Relaxed structures from a DFT study of Y on Ga's site at the prismatic stacking fault on (11-20) in GaN (P63mc)

They can include metastable forms and reference structures, such as a clean host or a free molecule. Learned potentials proposed many of the starting structures, and made any amorphous part.

A guest at one site (Ga119N120Y), relaxed in r2SCAN:
240
Lattice="10.3685 0 0 0 11.0286 0 -2.5921 0 24.0629" pbc="T T T"
Ga -0.003 0.917 0.727
N 3.23 0.915 0.718
Ga 5.182 0.917 0.731
N 8.414 0.916 0.729
N 0.637 4.596 0.73
Ga 2.59 4.596 0.727
N 5.822 4.597 0.734
Ga 7.774 4.596 0.732
Ga -0.002 6.432 0.73
N 3.23 6.432 0.728
Ga 5.182 6.432 0.732
N 8.414 6.432 0.731
N 0.637 10.109 0.73
Ga 2.59 10.108 0.726
N 5.822 10.109 0.733
Ga 7.774 10.108 0.731
N 0.637 1.836 2.314
Ga 2.589 1.836 2.299
N 5.823 1.837 2.315
Ga 7.774 1.836 2.316
Ga -0.003 3.673 2.318
N 3.229 3.673 2.313
Ga 5.182 3.673 2.319
N 8.414 3.673 2.321
N 0.637 7.349 2.321
Ga 2.59 7.349 2.317
N 5.822 7.349 2.322
Ga 7.775 7.35 2.321
Ga -0.002 9.186 2.318
N 3.23 9.184 2.313
Ga 5.182 9.185 2.319
N 8.414 9.186 2.32
Ga -0.005 0.911 3.899
N 3.232 0.909 3.872
Ga 5.183 0.911 3.897
N 8.414 0.913 3.902
N 0.637 4.59 3.909
Ga 2.59 4.594 3.901
N 5.822 4.591 3.909
Ga 7.774 4.593 3.91
Ga -0.002 6.427 3.91
N 3.23 6.428 3.905
Ga 5.182 6.427 3.91
N 8.414 6.429 3.911
N 0.637 10.102 3.909
Ga 2.591 10.102 3.901
N 5.822 10.102 3.91
Ga 7.774 10.105 3.909
Ga 2.586 1.834 5.445
N 0.634 1.831 5.487
N 5.826 1.83 5.482
Ga 7.777 1.834 5.49
Ga -0.003 3.668 5.497
N 3.23 3.67 5.487
Ga 5.184 3.665 5.496
N 8.413 3.673 5.502
N 0.637 7.341 5.504
Ga 2.59 7.344 5.497
N 5.822 7.341 5.503
Ga 7.775 7.349 5.502
Ga -0.002 9.179 5.499
N 3.231 9.176 5.487
Ga 5.183 9.178 5.498
N 8.413 9.186 5.501
N 3.23 0.904 6.994
Ga -0.002 0.894 7.069
Ga 5.177 0.898 7.056
N 8.42 0.914 7.075
N 0.638 4.579 7.09
Ga 2.588 4.594 7.071
N 5.821 4.58 7.089
Ga 7.772 4.601 7.087
Ga -0.006 6.413 7.089
N 3.229 6.423 7.086
Ga 5.18 6.411 7.086
N 8.413 6.434 7.093
N 0.64 10.089 7.091
Ga 2.592 10.101 7.072
N 5.819 10.09 7.093
Ga 7.771 10.111 7.087
Ga 2.598 1.83 8.572
N 5.854 1.838 8.621
N 0.644 1.822 8.66
Ga 7.78 1.857 8.657
Ga 0.003 3.649 8.685
Ga 5.185 3.647 8.683
N 3.237 3.663 8.658
N 8.43 3.679 8.675
N 0.645 7.332 8.683
Ga 2.59 7.338 8.687
N 5.83 7.331 8.678
Ga 7.776 7.359 8.691
N 3.234 9.149 8.652
Ga 0.003 9.163 8.69
Ga 5.176 9.154 8.685
N 8.427 9.182 8.672
N 3.343 0.86 9.972
Ga -0.056 0.923 10.212
Ga 5.239 0.883 10.151
N 8.377 0.964 10.224
N 5.839 4.52 10.248
Ga 2.593 4.568 10.221
Ga 7.785 4.567 10.245
Ga 0.001 6.435 10.245
Ga 5.194 6.43 10.242
N 8.428 6.48 10.248
N 5.852 10.023 10.242
N 0.645 10.061 10.245
Ga 2.6 10.068 10.209
Ga 7.781 10.073 10.237
N 0.655 4.52 10.251
N 3.248 6.454 10.25
Y 2.662 1.226 12.02
N 3.254 10.009 12.047
Ga 7.745 0.938 12.093
N 0.481 0.999 12.084
N 5.761 0.999 12.086
N 3.237 4.451 12.093
N 8.439 4.535 12.096
Ga 0.01 4.574 12.108
Ga 5.191 4.562 12.1
Ga 2.596 6.428 12.097
Ga 7.777 6.442 12.099
N 0.657 6.48 12.095
N 5.83 6.478 12.095
Ga -0.029 10.114 12.097
Ga 5.177 10.083 12.084
N 8.394 10.054 12.091
Ga -0.002 7.379 13.643
Ga 5.178 7.374 13.647
Ga 2.588 9.187 13.622
N 8.369 1.839 13.679
Ga -0.059 1.867 13.676
Ga 5.232 1.888 13.733
N 0.651 3.683 13.682
N 5.849 3.717 13.683
Ga 7.779 3.679 13.663
N 3.231 7.344 13.658
N 8.42 7.349 13.657
N 0.64 9.207 13.651
N 5.82 9.201 13.663
Ga 7.763 9.173 13.651
Ga 2.605 3.725 13.769
N 3.34 1.975 13.952
N 0.631 6.461 15.249
N 3.219 10.11 15.245
N 8.417 10.098 15.246
N 0.63 0.935 15.256
Ga 2.592 0.928 15.337
N 5.843 0.914 15.291
Ga 7.777 0.901 15.278
Ga -0.004 4.623 15.268
Ga 5.186 4.632 15.272
N 8.418 4.601 15.259
N 3.236 4.665 15.316
Ga 7.774 6.435 15.255
Ga 2.581 6.473 15.276
N 5.824 6.463 15.252
Ga -0.001 10.124 15.25
Ga 5.172 10.123 15.255
N 0.642 3.689 16.846
N 5.822 3.686 16.847
Ga 7.775 3.679 16.847
Ga -0.005 7.369 16.845
Ga 5.183 7.369 16.847
N 8.412 7.358 16.843
N 0.636 9.204 16.841
Ga 2.589 9.208 16.849
N 5.82 9.204 16.844
Ga 7.773 9.195 16.842
Ga 0.001 1.85 16.854
N 3.227 1.849 16.923
Ga 5.177 1.846 16.864
N 8.419 1.844 16.852
Ga 2.597 3.687 16.874
N 3.23 7.38 16.859
N 0.634 0.925 18.444
N 5.825 0.926 18.449
Ga 7.775 0.924 18.441
N -1.954 4.601 18.436
Ga -0.001 4.605 18.438
Ga 5.183 4.605 18.442
N 0.637 6.443 18.432
Ga 2.591 6.446 18.441
N 5.822 6.442 18.435
Ga 7.774 6.438 18.434
N -1.956 10.114 18.434
Ga -0.004 10.118 18.435
N 3.229 10.119 18.445
Ga 5.182 10.12 18.438
Ga 2.586 0.925 18.481
N 3.232 4.611 18.457
N -1.955 1.845 20.03
Ga -0.005 1.845 20.03
Ga 5.183 1.845 20.036
N 0.638 3.682 20.026
Ga 2.591 3.684 20.039
N 5.823 3.682 20.029
Ga 7.774 3.681 20.027
N -1.955 7.357 20.024
Ga -0.002 7.358 20.024
N 3.23 7.36 20.032
Ga 5.182 7.358 20.027
N 0.637 9.195 20.023
Ga 2.59 9.194 20.03
N 5.821 9.195 20.026
Ga 7.774 9.194 20.024
N 3.231 1.849 20.056
N 0.637 0.92 21.614
Ga 2.589 0.921 21.63
N 5.823 0.92 21.62
Ga 7.774 0.921 21.616
N -1.955 4.6 21.616
Ga -0.002 4.6 21.615
N 3.23 4.603 21.625
Ga 5.182 4.6 21.618
N 0.637 6.436 21.613
Ga 2.59 6.438 21.619
N 5.822 6.437 21.615
Ga 7.774 6.436 21.614
N -1.955 10.112 21.614
Ga -0.003 10.112 21.613
N 3.229 10.113 21.62
Ga 5.182 10.113 21.617
N -1.955 1.841 23.204
Ga -0.003 1.84 23.199
N 3.231 1.842 23.213
Ga 5.182 1.84 23.207
N 0.637 3.677 23.202
Ga 2.59 3.678 23.209
N 5.822 3.677 23.206
Ga 7.774 3.677 23.204
N -1.955 7.354 23.204
Ga -0.002 7.354 23.203
N 3.23 7.355 23.208
Ga 5.182 7.354 23.206
N 0.637 9.189 23.2
Ga 2.59 9.19 23.206
N 5.822 9.19 23.204
Ga 7.774 9.191 23.203

A guest at one site (Ga119N120Y), relaxed in r2SCAN:
240
Lattice="10.3685 0 0 0 11.0286 0 -2.5921 0 24.0629" pbc="T T T"
Ga -0.002 0.922 0.732
N 3.23 0.922 0.731
Ga 5.182 0.921 0.735
N 8.414 0.921 0.734
N 0.637 4.6 0.732
Ga 2.589 4.6 0.73
N 5.823 4.601 0.74
Ga 7.775 4.599 0.735
Ga -0.002 6.436 0.731
N 3.23 6.436 0.729
Ga 5.182 6.437 0.735
N 8.414 6.436 0.733
N 0.637 10.114 0.73
Ga 2.59 10.114 0.728
N 5.822 10.115 0.733
Ga 7.775 10.114 0.732
N 0.637 1.843 2.321
Ga 2.59 1.843 2.319
N 5.822 1.843 2.323
Ga 7.774 1.843 2.323
Ga -0.003 3.679 2.32
N 3.229 3.679 2.317
Ga 5.182 3.679 2.324
N 8.414 3.679 2.323
N 0.637 7.358 2.318
Ga 2.589 7.359 2.315
N 5.822 7.358 2.321
Ga 7.774 7.358 2.321
Ga -0.003 9.194 2.319
N 3.23 9.195 2.316
Ga 5.182 9.194 2.32
N 8.414 9.194 2.321
Ga -0.003 0.923 3.911
N 3.229 0.925 3.908
Ga 5.182 0.922 3.911
N 8.413 0.924 3.912
N 0.636 4.601 3.907
Ga 2.589 4.603 3.901
N 5.822 4.601 3.909
Ga 7.774 4.602 3.909
Ga -0.003 6.437 3.907
N 3.229 6.439 3.901
Ga 5.182 6.437 3.908
N 8.413 6.439 3.909
N 0.637 10.115 3.907
Ga 2.589 10.117 3.902
N 5.822 10.115 3.908
Ga 7.774 10.116 3.909
N 0.637 1.842 5.501
Ga 2.59 1.85 5.497
N 5.822 1.841 5.501
Ga 7.774 1.846 5.501
Ga -0.004 3.678 5.496
N 3.23 3.684 5.485
Ga 5.182 3.678 5.495
N 8.413 3.683 5.498
N 0.636 7.357 5.496
Ga 2.589 7.363 5.487
N 5.821 7.357 5.497
Ga 7.773 7.361 5.498
Ga -0.003 9.194 5.497
N 3.229 9.2 5.49
Ga 5.182 9.194 5.496
N 8.413 9.198 5.499
Ga -0.005 0.917 7.088
N 3.229 0.941 7.087
Ga 5.179 0.916 7.086
N 8.413 0.935 7.093
N 0.636 4.592 7.084
Ga 2.586 4.61 7.062
N 5.821 4.591 7.082
Ga 7.771 4.609 7.081
Ga -0.009 6.425 7.078
N 3.229 6.443 7.071
Ga 5.18 6.425 7.079
N 8.411 6.443 7.087
N 0.635 10.113 7.084
Ga 2.586 10.14 7.065
N 5.823 10.112 7.082
Ga 7.771 10.13 7.081
N 3.239 3.683 8.641
Ga 2.582 7.401 8.64
N 3.244 9.211 8.631
N 0.649 1.837 8.679
N 5.83 1.836 8.678
Ga 2.593 1.857 8.695
Ga 7.776 1.859 8.693
Ga -0.001 3.662 8.682
Ga 5.183 3.662 8.676
N 8.425 3.683 8.666
N 0.642 7.359 8.656
N 5.834 7.355 8.658
Ga 7.776 7.377 8.68
Ga -0.006 9.181 8.676
Ga 5.186 9.176 8.67
N 8.422 9.201 8.663
Ga 0.012 0.929 10.241
N 3.247 0.946 10.238
Ga 5.188 0.92 10.233
N 8.439 0.97 10.24
N 0.649 4.558 10.228
Ga 2.6 4.639 10.158
N 5.849 4.569 10.205
Ga 7.778 4.604 10.212
Ga 0.01 6.465 10.228
Ga 5.175 6.47 10.223
N 8.438 6.508 10.238
N 3.236 6.563 10.198
N 0.655 10.046 10.237
N 5.844 10.042 10.229
Ga 2.597 10.06 10.208
Ga 7.784 10.089 10.23
N 3.313 4.582 11.925
N 3.249 9.956 12.047
Ga 2.605 0.827 12.087
N 5.853 0.948 12.072
Ga 7.781 0.913 12.083
N 0.658 0.961 12.097
N 8.371 4.546 12.074
Ga -0.057 4.592 12.069
Ga 5.229 4.589 12.053
N 0.656 6.487 12.086
Ga 2.607 6.47 12.052
N 5.837 6.508 12.076
Ga 7.773 6.464 12.084
N 8.435 10.036 12.083
Ga 0.006 10.076 12.088
Ga 5.19 10.065 12.077
Ga -0.057 1.829 13.643
Ga 7.755 3.655 13.647
Ga 0.006 7.363 13.647
Ga 5.181 7.363 13.646
Ga 2.597 9.143 13.645
Ga 7.776 9.167 13.644
N 3.325 1.569 13.659
Ga 5.229 1.787 13.65
N 8.375 1.812 13.661
Y 2.623 3.629 13.692
N 0.433 3.681 13.658
N 5.771 3.673 13.67
N 3.234 7.313 13.667
N 8.429 7.343 13.657
N 0.652 9.189 13.66
N 5.83 9.191 13.659
N 0.636 0.922 15.243
N 8.418 10.088 15.245
Ga 2.593 0.831 15.273
N 5.835 0.905 15.274
Ga 7.774 0.891 15.267
Ga -0.065 4.616 15.268
Ga 5.222 4.635 15.311
N 8.36 4.592 15.261
N 0.633 6.439 15.253
Ga 7.772 6.44 15.254
Ga 2.592 6.464 15.31
N 5.834 6.469 15.252
N 3.231 10.04 15.266
Ga -0.002 10.109 15.25
Ga 5.181 10.103 15.257
N 3.312 4.706 15.471
Ga 0.007 1.839 16.84
N 3.223 1.834 16.836
Ga 5.182 1.836 16.847
N 8.424 1.83 16.841
N 0.636 3.683 16.84
N 8.418 7.35 16.846
Ga -0.001 7.356 16.849
N 0.634 9.195 16.845
N 5.828 9.194 16.849
Ga 7.779 9.186 16.845
Ga 2.597 3.69 16.921
N 5.834 3.665 16.873
Ga 7.775 3.664 16.861
N 3.232 7.378 16.889
Ga 5.182 7.361 16.853
Ga 2.586 9.188 16.874
N 0.64 0.923 18.436
Ga 2.592 0.924 18.445
N 5.822 0.922 18.441
Ga 7.776 0.919 18.436
N -1.95 4.594 18.442
Ga 0 4.597 18.442
N 0.64 6.434 18.438
N 5.823 6.431 18.439
Ga 7.775 6.43 18.436
N -1.954 10.11 18.435
Ga -0.003 10.114 18.436
N 3.232 10.122 18.449
Ga 5.185 10.113 18.438
N 3.232 4.595 18.504
Ga 5.182 4.594 18.454
Ga 2.595 6.431 18.458
N -1.954 1.838 20.026
Ga -0.002 1.839 20.027
N 3.231 1.84 20.036
Ga 5.185 1.84 20.031
N 0.636 3.675 20.033
N 5.826 3.675 20.04
Ga 7.777 3.676 20.032
N -1.954 7.353 20.025
Ga -0.001 7.355 20.027
N 3.232 7.359 20.041
Ga 5.184 7.354 20.029
N 0.638 9.192 20.025
Ga 2.592 9.195 20.034
N 5.823 9.191 20.027
Ga 7.775 9.191 20.025
Ga 2.588 3.674 20.067
N 0.638 0.92 21.616
Ga 2.591 0.918 21.622
N 5.823 0.919 21.62
Ga 7.775 0.92 21.616
N -1.954 4.599 21.62
Ga -0.003 4.599 21.62
N 3.232 4.601 21.641
Ga 5.184 4.598 21.625
N 0.638 6.435 21.616
Ga 2.591 6.437 21.626
N 5.823 6.435 21.619
Ga 7.775 6.435 21.616
N -1.954 10.111 21.614
Ga -0.002 10.112 21.615
N 3.231 10.113 21.622
Ga 5.183 10.111 21.617
N -1.954 1.841 23.205
Ga -0.002 1.841 23.205
N 3.23 1.841 23.21
Ga 5.183 1.841 23.208
N 0.637 3.677 23.207
Ga 2.59 3.678 23.22
N 5.823 3.677 23.212
Ga 7.775 3.678 23.208
N -1.954 7.356 23.204
Ga -0.002 7.356 23.204
N 3.231 7.358 23.212
Ga 5.183 7.356 23.207
N 0.638 9.193 23.204
Ga 2.59 9.193 23.209
N 5.823 9.192 23.207
Ga 7.775 9.193 23.204

A guest at one site (Ga119N120Y), relaxed in r2SCAN:
240
Lattice="10.3685 0 0 0 11.0286 0 -2.5921 0 24.0629" pbc="T T T"
Ga -0.003 0.919 0.736
N 3.228 0.918 0.736
Ga 5.181 0.919 0.747
N 8.414 0.918 0.74
N 0.637 4.597 0.735
Ga 2.589 4.597 0.734
N 5.822 4.598 0.742
Ga 7.774 4.597 0.737
Ga -0.003 6.434 0.734
N 3.229 6.433 0.733
Ga 5.182 6.434 0.738
N 8.414 6.433 0.735
N 0.637 10.11 0.734
Ga 2.589 10.11 0.734
N 5.821 10.111 0.739
Ga 7.774 10.11 0.737
N 0.637 1.839 2.325
Ga 2.589 1.839 2.322
N 5.822 1.84 2.332
Ga 7.774 1.839 2.327
Ga -0.003 3.676 2.324
N 3.229 3.676 2.323
Ga 5.182 3.676 2.328
N 8.413 3.676 2.326
N 0.637 7.353 2.323
Ga 2.589 7.353 2.321
N 5.822 7.353 2.326
Ga 7.774 7.353 2.324
Ga -0.003 9.19 2.323
N 3.229 9.19 2.322
Ga 5.182 9.189 2.326
N 8.413 9.19 2.325
Ga -0.003 0.917 3.912
N 3.229 0.918 3.908
Ga 5.182 0.916 3.916
N 8.414 0.918 3.914
N 0.637 4.595 3.913
Ga 2.589 4.597 3.91
N 5.821 4.595 3.916
Ga 7.774 4.597 3.914
Ga -0.003 6.432 3.911
N 3.229 6.433 3.908
Ga 5.182 6.431 3.913
N 8.413 6.433 3.913
N 0.637 10.109 3.912
Ga 2.589 10.11 3.91
N 5.821 10.108 3.914
Ga 7.774 10.11 3.914
N 0.637 1.836 5.502
Ga 2.589 1.841 5.493
N 5.822 1.836 5.503
Ga 7.774 1.841 5.502
Ga -0.003 3.672 5.502
N 3.229 3.677 5.499
Ga 5.182 3.672 5.503
N 8.413 3.678 5.505
N 0.637 7.349 5.502
N 5.822 7.349 5.503
Ga 2.589 7.354 5.496
Ga 7.774 7.354 5.502
Ga -0.002 9.187 5.502
N 3.229 9.191 5.499
Ga 5.182 9.186 5.502
N 8.413 9.192 5.504
Ga -0.006 0.907 7.085
N 3.23 0.925 7.076
Ga 5.18 0.906 7.083
N 8.413 0.925 7.091
N 0.636 4.586 7.092
Ga 2.587 4.604 7.082
N 5.821 4.585 7.093
Ga 7.771 4.605 7.088
Ga -0.006 6.419 7.084
N 3.229 6.436 7.081
Ga 5.179 6.418 7.084
N 8.413 6.438 7.09
N 0.637 10.102 7.091
Ga 2.587 10.122 7.081
N 5.822 10.102 7.09
Ga 7.772 10.121 7.087
N 0.647 1.833 8.67
N 5.834 1.832 8.668
Ga 2.59 1.853 8.665
Ga 7.777 1.855 8.685
Ga -0.001 3.657 8.688
N 3.24 3.677 8.667
Ga 5.184 3.655 8.688
N 8.424 3.679 8.675
N 0.646 7.348 8.667
N 5.834 7.345 8.665
Ga 2.589 7.372 8.667
Ga 7.776 7.369 8.683
Ga -0.001 9.171 8.685
N 3.241 9.189 8.658
Ga 5.184 9.166 8.681
N 8.425 9.192 8.67
Ga 0.002 0.925 10.227
N 3.255 0.942 10.188
Ga 5.196 0.918 10.22
N 8.434 0.965 10.23
N 0.657 4.544 10.237
N 5.839 4.541 10.238
Ga 2.599 4.593 10.219
Ga 7.78 4.582 10.235
Ga 0.003 6.452 10.23
N 3.249 6.504 10.215
Ga 5.19 6.453 10.229
N 8.431 6.491 10.236
N 0.659 10.048 10.239
N 5.84 10.038 10.236
Ga 2.6 10.073 10.227
Ga 7.782 10.084 10.235
Ga 2.593 0.967 12.005
Ga 7.787 0.925 12.076
N 0.646 0.981 12.081
N 5.858 0.96 12.061
N 8.436 4.544 12.082
Ga 0.005 4.589 12.085
N 3.249 4.591 12.06
Ga 5.187 4.599 12.085
N 0.651 6.5 12.078
Ga 2.593 6.46 12.06
N 5.846 6.499 12.076
Ga 7.785 6.452 12.086
N 8.442 10.049 12.083
Ga 0.014 10.093 12.091
N 3.238 10.057 12.087
Ga 5.184 10.092 12.086
N 3.311 1.951 13.426
N 8.374 1.84 13.646
Ga -0.054 1.865 13.626
Ga 5.219 1.89 13.578
Ga 2.59 3.708 13.592
Ga 7.776 3.678 13.639
N 3.24 7.303 13.636
Ga 0 7.368 13.642
Ga 5.182 7.363 13.635
Ga 2.596 9.115 13.623
N 5.843 9.182 13.634
Ga 7.776 9.162 13.628
N 0.641 3.683 13.651
N 5.841 3.712 13.651
N 8.426 7.341 13.657
N 0.645 9.197 13.662
N 0.455 0.933 15.242
Y 2.658 0.918 15.239
N 5.742 0.933 15.241
Ga 7.741 0.911 15.247
Ga 0.001 4.607 15.248
N 3.221 4.568 15.246
Ga 5.175 4.609 15.249
N 8.419 4.59 15.243
N 0.641 6.443 15.242
Ga 2.592 6.412 15.247
N 5.817 6.446 15.242
Ga 7.77 6.423 15.247
N 3.303 9.867 15.244
Ga -0.059 10.108 15.248
Ga 5.217 10.058 15.248
N 8.362 10.09 15.242
N 8.361 1.842 16.848
N 0.631 3.682 16.843
N 5.831 3.711 16.843
Ga 7.773 3.694 16.842
Ga -0.002 7.349 16.838
Ga 5.18 7.344 16.846
N 8.416 7.342 16.837
N 0.632 9.193 16.833
Ga -0.056 1.851 16.852
Ga 5.218 1.874 16.896
Ga 2.592 3.722 16.894
N 3.228 7.298 16.862
Ga 2.593 9.124 16.856
N 5.832 9.179 16.861
Ga 7.774 9.177 16.852
N 3.301 1.952 17.05
N 0.631 0.927 18.434
N -1.953 4.597 18.439
Ga -0.004 4.6 18.441
Ga 5.18 4.607 18.446
N 0.632 6.439 18.438
N 5.826 6.439 18.442
Ga 7.776 6.434 18.437
N -1.948 10.107 18.434
Ga 0.003 10.112 18.432
N 3.221 10.111 18.43
Ga 5.178 10.11 18.438
Ga 2.591 0.936 18.505
N 5.832 0.911 18.461
Ga 7.773 0.913 18.45
N 3.23 4.625 18.48
Ga 2.584 6.437 18.466
N -1.953 1.84 20.033
Ga -0.003 1.841 20.034
Ga 5.18 1.838 20.044
N 0.638 3.678 20.029
Ga 2.592 3.677 20.048
N 5.82 3.676 20.03
Ga 7.773 3.676 20.028
N -1.956 7.356 20.027
Ga -0.005 7.358 20.028
N 3.23 7.367 20.042
Ga 5.183 7.358 20.031
N 0.638 9.195 20.027
Ga 2.59 9.199 20.035
N 5.82 9.195 20.03
Ga 7.774 9.193 20.027
N 3.229 1.84 20.09
N 0.634 0.919 21.624
N 5.824 0.919 21.63
Ga 7.775 0.92 21.623
N -1.956 4.597 21.618
Ga -0.003 4.598 21.619
N 3.23 4.602 21.632
Ga 5.182 4.598 21.621
N 0.637 6.436 21.617
Ga 2.59 6.438 21.625
N 5.821 6.435 21.619
Ga 7.774 6.435 21.617
N -1.956 10.111 21.618
Ga -0.004 10.111 21.618
N 3.229 10.113 21.627
Ga 5.182 10.112 21.622
Ga 2.586 0.918 21.655
N -1.956 1.841 23.211
Ga -0.005 1.841 23.212
N 3.23 1.843 23.232
Ga 5.182 1.84 23.216
N 0.637 3.677 23.208
Ga 2.59 3.679 23.217
N 5.822 3.677 23.21
Ga 7.774 3.678 23.208
N -1.956 7.354 23.207
Ga -0.003 7.354 23.207
N 3.23 7.355 23.214
Ga 5.182 7.354 23.209
N 0.637 9.19 23.207
Ga 2.589 9.189 23.213
N 5.821 9.19 23.21
Ga 7.773 9.191 23.208

A guest at one site (Ga119N120Y), relaxed in r2SCAN:
240
Lattice="10.3685 0 0 0 11.0286 0 -2.5921 0 24.0629" pbc="T T T"
Ga -0.003 0.92 0.737
N 3.229 0.919 0.737
Ga 5.182 0.918 0.743
N 8.414 0.919 0.74
N 0.637 4.599 0.74
Ga 2.588 4.599 0.74
Ga 7.775 4.598 0.745
Ga -0.002 6.435 0.737
N 3.229 6.435 0.737
Ga 5.182 6.437 0.746
N 8.414 6.435 0.74
N 0.637 10.111 0.736
Ga 2.589 10.111 0.737
N 5.822 10.112 0.744
Ga 7.775 10.111 0.739
N 5.823 4.601 0.76
N 0.637 1.84 2.326
Ga 2.589 1.841 2.326
N 5.821 1.841 2.331
Ga 7.774 1.841 2.329
Ga -0.003 3.677 2.328
N 3.229 3.677 2.327
Ga 5.181 3.677 2.339
N 8.414 3.677 2.332
N 0.637 7.356 2.326
Ga 2.589 7.356 2.326
N 5.822 7.357 2.333
Ga 7.774 7.356 2.329
Ga -0.002 9.192 2.326
N 3.229 9.193 2.326
Ga 5.182 9.192 2.331
N 8.414 9.192 2.329
Ga -0.003 0.92 3.915
N 3.229 0.922 3.914
Ga 5.182 0.919 3.918
N 8.414 0.922 3.918
N 0.637 4.598 3.915
Ga 2.589 4.6 3.913
N 5.822 4.599 3.923
Ga 7.774 4.6 3.918
Ga -0.003 6.435 3.915
N 3.229 6.437 3.914
Ga 5.182 6.435 3.919
N 8.414 6.437 3.917
N 0.637 10.112 3.915
Ga 2.589 10.114 3.914
N 5.822 10.112 3.919
Ga 7.774 10.114 3.917
N 0.637 1.839 5.506
Ga 2.59 1.844 5.503
N 5.821 1.839 5.508
Ga 7.774 1.844 5.507
Ga -0.003 3.676 5.504
N 3.23 3.681 5.5
Ga 5.182 3.676 5.507
N 8.414 3.681 5.507
N 0.637 7.354 5.505
Ga 2.59 7.36 5.502
N 5.822 7.354 5.508
Ga 7.774 7.359 5.507
Ga -0.002 9.191 5.505
N 3.229 9.196 5.504
Ga 5.182 9.19 5.507
N 8.414 9.196 5.508
Ga -0.005 0.91 7.089
N 3.229 0.929 7.091
Ga 5.179 0.909 7.09
N 8.413 0.929 7.096
N 0.637 4.593 7.091
Ga 2.587 4.613 7.077
N 5.822 4.593 7.093
Ga 7.771 4.611 7.088
Ga -0.005 6.426 7.089
N 3.229 6.446 7.09
Ga 5.179 6.426 7.09
N 8.413 6.444 7.096
N 0.637 10.106 7.094
Ga 2.587 10.126 7.086
N 5.822 10.105 7.095
Ga 7.771 10.124 7.091
N 0.647 1.837 8.673
N 5.833 1.836 8.674
Ga 2.591 1.861 8.682
Ga 7.776 1.859 8.69
Ga -0.003 3.66 8.682
N 3.242 3.681 8.652
Ga 5.185 3.659 8.682
N 8.424 3.682 8.67
N 0.647 7.354 8.673
Ga 2.59 7.38 8.681
N 5.833 7.353 8.674
Ga 7.776 7.375 8.69
Ga -0.001 9.177 8.689
N 3.24 9.203 8.671
Ga 5.184 9.175 8.689
N 8.424 9.199 8.676
Ga 0.006 0.939 10.237
Ga 5.19 0.938 10.236
N 3.249 0.986 10.235
N 8.433 0.98 10.242
N 0.654 4.544 10.23
N 5.846 4.542 10.229
Ga 2.595 4.586 10.199
Ga 7.785 4.584 10.23
Ga 5.191 6.448 10.232
Ga 0.005 6.451 10.234
N 3.25 6.495 10.224
N 8.433 6.493 10.241
N 0.657 10.059 10.24
Ga 2.598 10.105 10.23
N 5.841 10.058 10.239
Ga 7.782 10.099 10.236
N 3.25 4.516 12.019
Ga 2.6 0.94 12.084
Ga 7.782 0.935 12.09
N 0.658 0.979 12.085
N 5.84 0.978 12.083
N 8.437 4.536 12.078
Ga 0.007 4.578 12.08
Ga 5.188 4.568 12.07
Ga 2.603 6.436 12.068
Ga 7.781 6.443 12.088
N 0.66 6.484 12.082
N 5.839 6.48 12.083
Ga 0.004 10.1 12.087
N 3.251 10.068 12.074
Ga 5.192 10.099 12.086
N 8.432 10.056 12.084
Ga 0.005 1.854 13.642
Ga 5.18 1.851 13.639
Ga 7.775 3.649 13.622
Ga 2.591 3.665 13.572
N 5.843 3.667 13.627
N 8.427 7.347 13.647
Ga -0.001 7.37 13.63
N 3.241 7.37 13.606
Ga 5.182 7.375 13.626
N 0.643 9.196 13.647
Ga 2.585 9.17 13.605
N 5.837 9.194 13.644
Ga 7.778 9.17 13.634
N 3.232 1.829 13.662
N 8.431 1.829 13.655
N 0.641 3.684 13.654
N 3.301 4.697 15.028
Ga 2.59 0.834 15.227
N 0.632 0.921 15.244
N 5.832 0.906 15.217
Ga 7.771 0.892 15.231
Ga -0.06 4.614 15.23
Ga 5.216 4.636 15.186
N 8.36 4.591 15.228
N 0.632 6.44 15.234
Ga 7.771 6.439 15.241
Ga 2.59 6.464 15.19
N 5.831 6.47 15.234
N 3.229 10.041 15.214
Ga -0.004 10.11 15.243
Ga 5.178 10.104 15.236
N 8.416 10.089 15.238
N 3.304 1.588 16.833
Ga -0.057 1.822 16.835
Ga 5.22 1.772 16.835
N 8.362 1.818 16.834
N 0.451 3.679 16.833
Y 2.655 3.671 16.838
N 5.745 3.678 16.834
Ga 7.745 3.672 16.834
N 3.222 7.326 16.833
N 8.42 7.349 16.833
Ga 0.005 7.352 16.834
Ga 5.179 7.354 16.835
N 0.641 9.191 16.834
Ga 2.595 9.172 16.835
N 5.818 9.195 16.834
Ga 7.774 9.185 16.835
Ga 2.593 0.849 18.45
N 0.633 0.916 18.427
Ga 7.774 0.904 18.445
Ga -0.057 4.603 18.445
N 8.361 4.598 18.441
N 0.632 6.434 18.435
Ga 7.774 6.45 18.434
N 5.832 6.464 18.436
N -1.953 10.098 18.431
Ga -0.002 10.101 18.431
Ga 5.181 10.096 18.439
N 5.832 0.902 18.455
Ga 5.22 4.627 18.488
Ga 2.593 6.478 18.484
N 3.229 10.052 18.455
N 3.304 4.709 18.644
N -1.948 1.834 20.026
Ga 0.004 1.837 20.024
N 3.221 1.838 20.021
Ga 5.179 1.835 20.03
N 0.632 3.681 20.026
Ga 7.774 3.668 20.042
N -1.953 7.353 20.031
Ga -0.003 7.354 20.032
Ga 5.181 7.36 20.037
N 0.632 9.193 20.031
N 5.826 9.193 20.035
Ga 7.777 9.19 20.029
Ga 2.592 3.692 20.097
N 5.833 3.665 20.054
N 3.23 7.381 20.07
Ga 2.584 9.192 20.058
N 0.638 0.922 21.619
Ga 2.59 0.926 21.628
N 5.82 0.922 21.623
Ga 7.774 0.92 21.619
N -1.952 4.596 21.625
Ga -0.002 4.596 21.626
Ga 5.18 4.594 21.636
N 0.639 6.433 21.621
Ga 2.593 6.433 21.639
N 5.821 6.431 21.622
Ga 7.774 6.432 21.62
N -1.956 10.112 21.619
Ga -0.005 10.114 21.621
N 3.23 10.123 21.634
Ga 5.184 10.113 21.623
N 3.23 4.596 21.682
N -1.956 1.839 23.21
Ga -0.004 1.839 23.21
N 3.23 1.841 23.219
Ga 5.183 1.84 23.214
N 0.635 3.675 23.216
Ga 2.586 3.675 23.247
N 5.825 3.676 23.222
Ga 7.775 3.677 23.215
N -1.955 7.354 23.209
Ga -0.002 7.355 23.21
N 3.23 7.359 23.224
Ga 5.182 7.354 23.213
N 0.637 9.192 23.209
Ga 2.59 9.195 23.218
N 5.822 9.191 23.212
Ga 7.774 9.191 23.209
